Relaxed structures from a DFT study of atomic Si adsorbed on Co/Si-terminated CoSi(100)

They can include metastable forms and reference structures, such as a clean host or a free molecule. Learned potentials proposed many of the starting structures, and made any amorphous part.

A slab (Co48Si49), relaxed in rev-vdW-DF2 with the first 48 atoms held:
97
Lattice="12.4992 0 0 -3.1248 9.3744 0 0 0 22.5" pbc="T T F"
Co 0 2.219 6
Co 6.25 2.219 6
Co 3.125 5.344 6
Co 9.374 5.344 6
Co 0 8.469 6
Co 6.25 8.469 6
Si 0.983 0 6.055
Si 7.232 0 6.055
Si 4.107 3.125 6.055
Si 10.357 3.125 6.055
Si 0.983 6.25 6.055
Si 7.232 6.25 6.055
Si 4.687 0.58 6.874
Si 10.937 0.58 6.874
Co 2.468 1.562 6.929
Co 8.718 1.562 6.929
Si 1.562 3.704 6.874
Si 7.812 3.704 6.874
Co -0.657 4.687 6.929
Co 5.593 4.687 6.929
Si -1.562 6.829 6.874
Si 4.687 6.829 6.874
Co 2.468 7.812 6.929
Co 8.718 7.812 6.929
Co 4.687 2.468 8.21
Co 10.937 2.468 8.21
Co 1.562 5.593 8.21
Co 7.812 5.593 8.21
Co -1.562 8.718 8.21
Co 4.687 8.718 8.21
Si 0.58 1.562 8.264
Si 6.829 1.562 8.264
Si 3.704 4.687 8.264
Si 9.954 4.687 8.264
Si 0.58 7.812 8.264
Si 6.829 7.812 8.264
Co 5.344 0 9.139
Co 11.594 0 9.139
Si 3.125 0.983 9.084
Si 9.374 0.983 9.084
Co 2.219 3.125 9.139
Co 8.469 3.125 9.139
Si 0 4.107 9.084
Si 6.25 4.107 9.084
Co -0.906 6.25 9.139
Co 5.344 6.25 9.139
Si 3.125 7.232 9.084
Si 9.374 7.232 9.084
Co -0.001 2.223 10.403
Co 6.26 2.209 10.428
Co 3.14 5.336 10.426
Co 9.382 5.348 10.43
Co 0.022 8.459 10.424
Co 6.26 8.465 10.424
Si 4.109 3.115 10.501
Si 10.345 3.139 10.476
Si 0.988 6.245 10.493
Si 7.231 6.255 10.507
Si -2.133 9.364 10.48
Si 4.11 9.367 10.502
Si 4.699 0.561 11.306
Si 10.933 0.566 11.306
Co 2.497 1.533 11.316
Co 8.731 1.532 11.321
Si 1.588 3.705 11.306
Si 7.811 3.693 11.306
Co -0.641 4.668 11.303
Co 5.601 4.652 11.317
Si -1.555 6.811 11.308
Si 4.7 6.813 11.305
Co 2.499 7.776 11.312
Co 8.731 7.808 11.338
Si 0.534 1.656 12.614
Co 4.721 2.471 12.63
Co 10.931 2.514 12.578
Co 1.601 5.599 12.617
Co 7.852 5.611 12.621
Co -1.498 8.723 12.597
Co 4.762 8.731 12.626
Si 6.853 1.537 12.846
Si 9.972 4.68 12.842
Si 0.619 7.781 12.834
Si 3.714 4.631 12.883
Si 6.898 7.811 12.904
Co 8.455 3.067 13.413
Co -0.924 6.2 13.423
Co 5.341 6.193 13.397
Co 2.232 9.297 13.404
Co 11.687 0.002 13.461
Si 3.248 0.903 13.535
Si 9.489 0.948 13.493
Co 2.125 3.021 13.476
Si 0.055 4.091 13.484
Si 6.336 4.06 13.472
Si 3.234 7.176 13.465
Si 9.467 7.199 13.505
Si 1.109 0.683 14.714

A slab (Co48Si49), relaxed in rev-vdW-DF2 with the first 48 atoms held:
97
Lattice="12.4992 0 0 -3.1248 9.3744 0 0 0 22.5" pbc="T T F"
Co 0 2.219 6
Co 6.25 2.219 6
Co 3.125 5.344 6
Co 9.374 5.344 6
Co 0 8.469 6
Co 6.25 8.469 6
Si 0.983 0 6.055
Si 7.232 0 6.055
Si 4.107 3.125 6.055
Si 10.357 3.125 6.055
Si 0.983 6.25 6.055
Si 7.232 6.25 6.055
Si 4.687 0.58 6.874
Si 10.937 0.58 6.874
Co 2.468 1.562 6.929
Co 8.718 1.562 6.929
Si 1.562 3.704 6.874
Si 7.812 3.704 6.874
Co -0.657 4.687 6.929
Co 5.593 4.687 6.929
Si -1.562 6.829 6.874
Si 4.687 6.829 6.874
Co 2.468 7.812 6.929
Co 8.718 7.812 6.929
Co 4.687 2.468 8.21
Co 10.937 2.468 8.21
Co 1.562 5.593 8.21
Co 7.812 5.593 8.21
Co -1.562 8.718 8.21
Co 4.687 8.718 8.21
Si 0.58 1.562 8.264
Si 6.829 1.562 8.264
Si 3.704 4.687 8.264
Si 9.954 4.687 8.264
Si 0.58 7.812 8.264
Si 6.829 7.812 8.264
Co 5.344 0 9.139
Co 11.594 0 9.139
Si 3.125 0.983 9.084
Si 9.374 0.983 9.084
Co 2.219 3.125 9.139
Co 8.469 3.125 9.139
Si 0 4.107 9.084
Si 6.25 4.107 9.084
Co -0.906 6.25 9.139
Co 5.344 6.25 9.139
Si 3.125 7.232 9.084
Si 9.374 7.232 9.084
Co 0.01 2.22 10.425
Co 6.274 2.207 10.413
Co 3.136 5.342 10.414
Co 9.389 5.338 10.429
Co 0.005 8.473 10.428
Co 6.256 8.463 10.427
Si 0.979 0.01 10.507
Si 4.122 3.1 10.458
Si 10.36 3.122 10.501
Si 0.979 6.263 10.489
Si 7.237 6.253 10.492
Si 4.106 9.365 10.497
Si 4.683 0.562 11.305
Si 10.941 0.567 11.306
Co 8.735 1.528 11.315
Co 2.469 1.567 11.329
Si 1.558 3.699 11.31
Si 7.829 3.69 11.306
Co -0.641 4.669 11.319
Co 5.649 4.659 11.279
Si -1.563 6.83 11.304
Si 4.683 6.817 11.329
Co 2.475 7.795 11.326
Co 8.726 7.787 11.312
Co 4.746 2.464 12.573
Co 10.996 2.483 12.621
Si 3.788 4.609 12.594
Co 1.583 5.604 12.607
Co 7.848 5.615 12.621
Co 4.717 8.724 12.622
Co -1.517 8.756 12.626
Si 6.863 1.543 12.839
Si 9.976 4.672 12.844
Si 0.639 1.571 12.913
Si 0.599 7.814 12.854
Si 6.829 7.766 12.867
Co 8.467 3.067 13.409
Co -0.926 6.208 13.409
Co 8.457 9.323 13.399
Co 2.181 9.365 13.428
Si 9.469 0.932 13.472
Si 3.198 1.002 13.508
Co 2.264 3.177 13.48
Si 0.073 4.084 13.493
Si 6.345 4.056 13.481
Co 5.266 6.141 13.47
Si 9.464 7.204 13.467
Si 3.155 7.268 13.558
Si 2.949 5.141 14.747
